Relaxed structures: I4/mmm Rb2CaH4(001) on F-43m InP(110)

6 cells of Rb2CaH4(001) on 5 of InP(110), with [2-10] along [1-11]; the film is strained by +4.4% and −1.6% in the plane and −0.3% along its normal. The learned potential PET-MAD placed the film on the substrate, for up to three pairs of terminations. DFT then relaxed up to 6 Å on each side of the interface, with the rest of the substrate held and the rest of the film rigid, and the same atoms of each slab alone.

The interface (18 Ca, 72 H, 55 In, 55 P and 36 Rb atoms), relaxed in r2SCAN+rVV10:
236
Lattice="-8.3241 5.886 0 -4.162 -11.772 0 0 0 57.6" pbc="T T F"
P -6.245 -7.537 7.084
P -10.407 -1.651 7.084
P -6.245 -1.651 7.084
P -2.083 -1.651 7.084
P -6.245 4.235 7.084
In -8.327 -6.304 7.745
In -4.165 -6.304 7.745
In -8.327 -0.418 7.745
In -4.165 -0.418 7.745
In -8.327 5.468 7.745
In -6.24 -8.842 9.304
In -10.403 -2.956 9.304
In -6.24 -2.956 9.304
In -2.079 -2.956 9.304
In -6.24 2.93 9.304
P -4.16 -10.306 9.404
P -8.322 -4.42 9.404
P -4.16 -4.42 9.404
P -8.322 1.466 9.404
P -4.16 1.466 9.404
P -6.242 -7.389 11.438
P -10.404 -1.503 11.438
P -6.242 -1.503 11.438
P -2.08 -1.503 11.438
P -6.242 4.383 11.438
In -8.322 -5.907 11.498
In -4.16 -5.907 11.498
In -8.322 -0.021 11.498
In -4.16 -0.021 11.498
In -8.322 5.865 11.498
P -4.162 -10.3 13.544
In -6.243 -8.829 13.544
P -8.324 -4.414 13.544
P -4.162 -4.415 13.544
In -10.405 -2.943 13.544
In -6.243 -2.943 13.544
In -2.081 -2.943 13.544
P -8.324 1.471 13.544
P -4.162 1.471 13.544
In -6.243 2.943 13.544
P -6.243 -7.357 15.625
In -8.324 -5.886 15.625
In -4.162 -5.886 15.625
P -10.405 -1.472 15.625
P -6.243 -1.472 15.625
P -2.081 -1.472 15.625
In -8.324 0 15.625
In -4.162 0 15.625
In 0 0 15.625
P -6.243 4.414 15.625
P -4.162 -10.3 17.706
In -6.243 -8.829 17.706
P -8.324 -4.414 17.706
P -4.162 -4.415 17.706
In -10.405 -2.943 17.706
In -6.243 -2.943 17.706
In -2.081 -2.943 17.706
P -8.324 1.471 17.706
P -4.162 1.471 17.706
In -6.243 2.943 17.706
P -6.243 -7.357 19.787
In -8.324 -5.886 19.787
In -4.162 -5.886 19.787
P -10.405 -1.472 19.787
P -6.243 -1.472 19.787
P -2.081 -1.472 19.787
In -8.324 0 19.787
In -4.162 0 19.787
In 0 0 19.787
P -6.243 4.414 19.787
P -4.162 -10.3 21.868
In -6.243 -8.829 21.868
P -8.324 -4.414 21.868
P -4.162 -4.415 21.868
In -10.405 -2.943 21.868
In -6.243 -2.943 21.868
In -2.081 -2.943 21.868
P -8.324 1.471 21.868
P -4.162 1.471 21.868
In -6.243 2.943 21.868
In -8.332 -5.921 23.896
In -4.157 -5.887 23.933
In -4.156 -0.021 23.928
In -8.326 5.859 23.924
P -6.239 -7.381 23.969
P -10.402 -1.479 23.953
P -6.243 -1.486 23.957
P -2.08 -1.511 23.984
In -8.32 0.002 23.958
P -6.246 4.37 23.989
P -8.321 -4.378 25.943
P -4.16 -10.272 25.993
P -4.157 -4.404 26.036
P -4.171 1.43 26.047
In -6.277 -8.844 26.089
In -2.026 -2.958 26.126
In -10.395 -2.905 26.084
In -6.241 -2.91 26.09
P -8.314 1.409 26.079
In -6.264 2.904 26.123
In -4.175 -6.352 27.643
In -8.318 -6.267 27.559
In -4.171 -0.459 27.739
In -8.289 5.547 27.7
In -8.321 -0.133 28.131
P -6.29 -7.54 28.316
P -6.258 -1.694 28.306
P -10.399 -1.637 28.269
P -2.029 -1.631 28.347
P -6.212 4.277 28.305
H -8.341 0.816 29.654
Rb -4.839 -4.162 30.946
Rb -8.287 3.381 31.136
H -11.894 -5.515 31.236
Rb -2.332 1.406 31.217
H -7.659 -3.778 31.33
H -3.632 -1.376 31.347
H -5.287 -7.279 31.377
Rb -8.472 -6.669 31.381
Rb -10.771 -2.822 31.378
H -5.31 2.196 31.368
Rb -6.353 -0.584 31.472
H -2.335 -3.627 33.285
H -8.6 -1.566 33.389
Ca -3.376 -1.617 33.539
H -7.589 1.327 33.501
H -6.484 4.26 33.522
H -4.424 -9.464 33.587
H -7.498 -8.493 33.573
Ca -5.413 -7.454 33.582
Ca -11.744 -5.563 33.562
H -9.679 -4.559 33.621
Ca -7.591 -3.606 33.562
H -5.486 -2.625 33.553
H -1.295 -0.685 33.62
Ca -5.421 2.292 33.59
H -3.277 -6.57 33.663
H -6.556 -5.553 33.697
Ca -9.639 0.356 33.684
H -4.48 0.299 33.76
Rb -8.586 -6.525 35.739
Rb -4.424 -4.563 35.739
Rb -10.667 -2.601 35.739
Rb -6.505 -0.639 35.739
Rb -2.343 1.324 35.739
Rb -8.586 3.285 35.739
H -5.465 -7.506 35.862
H -11.708 -5.544 35.862
H -7.546 -3.582 35.862
H -3.384 -1.619 35.862
H -9.627 0.343 35.862
H -5.465 2.305 35.862
H -8.586 -6.525 38.606
H -4.424 -4.563 38.606
H -10.667 -2.601 38.606
H -6.505 -0.639 38.606
H -2.343 1.324 38.606
H -8.586 3.285 38.606
Rb -5.465 -7.506 38.729
Rb -11.708 -5.544 38.729
Rb -7.546 -3.582 38.729
Rb -3.384 -1.619 38.729
Rb -9.627 0.343 38.729
Rb -5.465 2.305 38.729
H -4.424 -9.468 40.901
H -7.546 -8.487 40.901
Ca -8.586 -6.525 40.901
H -3.384 -6.525 40.901
H -6.505 -5.544 40.901
H -9.627 -4.563 40.901
Ca -4.424 -4.563 40.901
H -2.343 -3.582 40.901
Ca -10.667 -2.601 40.901
H -5.465 -2.601 40.901
H -8.586 -1.619 40.901
Ca -6.505 -0.639 40.901
H -1.303 -0.638 40.901
H -4.424 0.342 40.901
H -7.546 1.323 40.901
Ca -2.343 1.324 40.901
Ca -8.586 3.285 40.901
H -6.505 4.266 40.901
Rb -5.465 -7.506 43.073
Rb -11.708 -5.544 43.073
Rb -7.546 -3.582 43.073
Rb -3.384 -1.619 43.073
Rb -9.627 0.343 43.073
Rb -5.465 2.305 43.073
H -8.586 -6.525 43.196
H -4.424 -4.563 43.196
H -10.667 -2.601 43.196
H -6.505 -0.639 43.196
H -2.343 1.324 43.196
H -8.586 3.285 43.196
H -5.465 -7.506 45.94
H -11.708 -5.544 45.94
H -7.546 -3.582 45.94
H -3.384 -1.619 45.94
H -9.627 0.343 45.94
H -5.465 2.305 45.94
Rb -8.586 -6.525 46.063
Rb -4.424 -4.563 46.063
Rb -10.667 -2.601 46.063
Rb -6.505 -0.639 46.063
Rb -2.343 1.324 46.063
Rb -8.586 3.285 46.063
H -4.43 -9.469 48.201
H -7.543 -8.488 48.215
Ca -5.463 -7.503 48.232
H -3.381 -6.526 48.215
Ca -11.706 -5.541 48.232
H -6.511 -5.545 48.201
H -9.624 -4.564 48.215
Ca -7.544 -3.579 48.232
H -2.349 -3.583 48.201
H -5.462 -2.602 48.215
H -8.592 -1.621 48.201
Ca -3.382 -1.617 48.232
H -1.3 -0.64 48.215
Ca -9.625 0.345 48.232
H -4.43 0.341 48.201
H -7.543 1.322 48.215
Ca -5.463 2.307 48.232
H -6.511 4.265 48.201
Rb -8.585 -6.531 50.406
Rb -4.423 -4.569 50.406
Rb -10.666 -2.607 50.406
Rb -6.504 -0.645 50.406
Rb -2.342 1.317 50.406
Rb -8.585 3.279 50.406
H -5.452 -7.511 50.514
H -11.695 -5.549 50.514
H -7.533 -3.587 50.514
H -3.371 -1.625 50.514
H -9.614 0.337 50.514
H -5.452 2.299 50.514

The strained slab of I4/mmm Rb2CaH4(001) alone (18 Ca, 72 H and 36 Rb atoms), relaxed in r2SCAN+rVV10:
126
Lattice="-8.3241 5.886 0 -4.162 -11.772 0 0 0 33.6" pbc="T T F"
H -5.453 -7.521 7.187
H -11.696 -5.559 7.187
H -7.534 -3.597 7.187
H -3.372 -1.635 7.187
H -9.615 0.327 7.187
H -5.453 2.289 7.187
Rb -8.581 -6.535 7.292
Rb -4.419 -4.573 7.292
Rb -10.662 -2.611 7.292
Rb -6.5 -0.649 7.292
Rb -2.338 1.313 7.292
Rb -8.581 3.275 7.292
H -4.422 -9.474 9.498
H -7.541 -8.498 9.486
Ca -5.461 -7.513 9.47
H -3.379 -6.536 9.486
Ca -11.704 -5.551 9.47
H -6.503 -5.55 9.498
H -9.622 -4.574 9.486
Ca -7.542 -3.589 9.47
H -2.341 -3.588 9.498
H -5.46 -2.612 9.486
H -8.584 -1.626 9.498
Ca -3.38 -1.627 9.47
H -1.298 -0.65 9.486
Ca -9.623 0.335 9.47
H -4.422 0.336 9.498
H -7.541 1.312 9.486
Ca -5.461 2.297 9.47
H -6.503 4.26 9.498
Rb -8.581 -6.532 11.638
Rb -4.419 -4.57 11.638
Rb -10.662 -2.608 11.638
Rb -6.5 -0.646 11.638
Rb -2.338 1.316 11.638
Rb -8.581 3.278 11.638
H -5.46 -7.513 11.761
H -11.703 -5.551 11.761
H -7.541 -3.589 11.761
H -3.379 -1.627 11.761
H -9.622 0.335 11.761
H -5.46 2.297 11.761
H -8.581 -6.532 14.506
H -4.419 -4.57 14.506
H -10.662 -2.608 14.506
H -6.5 -0.646 14.506
H -2.338 1.316 14.506
H -8.581 3.278 14.506
Rb -5.46 -7.513 14.629
Rb -11.703 -5.551 14.629
Rb -7.541 -3.589 14.629
Rb -3.379 -1.627 14.629
Rb -9.622 0.335 14.629
Rb -5.46 2.297 14.629
H -4.419 -9.475 16.8
H -7.541 -8.494 16.8
Ca -8.581 -6.532 16.8
H -3.379 -6.532 16.8
H -6.5 -5.551 16.8
H -9.622 -4.57 16.8
Ca -4.419 -4.57 16.8
H -2.338 -3.589 16.8
Ca -10.662 -2.608 16.8
H -5.46 -2.608 16.8
H -8.581 -1.627 16.8
Ca -6.5 -0.646 16.8
H -1.298 -0.646 16.8
H -4.419 0.335 16.8
H -7.541 1.316 16.8
Ca -2.338 1.316 16.8
Ca -8.581 3.278 16.8
H -6.5 4.259 16.8
Rb -5.46 -7.513 18.972
Rb -11.703 -5.551 18.972
Rb -7.541 -3.589 18.972
Rb -3.379 -1.627 18.972
Rb -9.622 0.335 18.972
Rb -5.46 2.297 18.972
H -8.581 -6.532 19.095
H -4.419 -4.57 19.095
H -10.662 -2.608 19.095
H -6.5 -0.646 19.095
H -2.338 1.316 19.095
H -8.581 3.278 19.095
H -5.46 -7.513 21.84
H -11.703 -5.551 21.84
H -7.541 -3.589 21.84
H -3.379 -1.627 21.84
H -9.622 0.335 21.84
H -5.46 2.297 21.84
Rb -8.581 -6.532 21.963
Rb -4.419 -4.57 21.963
Rb -10.662 -2.608 21.963
Rb -6.5 -0.646 21.963
Rb -2.338 1.316 21.963
Rb -8.581 3.278 21.963
H -4.425 -9.477 24.1
H -7.538 -8.496 24.115
Ca -5.458 -7.511 24.132
H -3.376 -6.534 24.115
H -6.506 -5.553 24.1
Ca -11.701 -5.549 24.132
H -9.619 -4.572 24.115
Ca -7.539 -3.587 24.132
H -2.344 -3.59 24.1
H -5.457 -2.61 24.115
H -8.587 -1.628 24.1
Ca -3.377 -1.625 24.132
H -1.295 -0.648 24.115
Ca -9.62 0.337 24.132
H -4.425 0.334 24.1
H -7.538 1.314 24.115
Ca -5.458 2.299 24.132
H -6.506 4.258 24.1
Rb -8.58 -6.538 26.306
Rb -4.418 -4.576 26.306
Rb -10.661 -2.614 26.306
Rb -6.499 -0.652 26.306
Rb -2.337 1.31 26.306
Rb -8.58 3.272 26.306
H -5.447 -7.519 26.413
H -11.69 -5.557 26.413
H -7.528 -3.595 26.413
H -3.366 -1.633 26.413
H -9.609 0.329 26.413
H -5.447 2.291 26.413
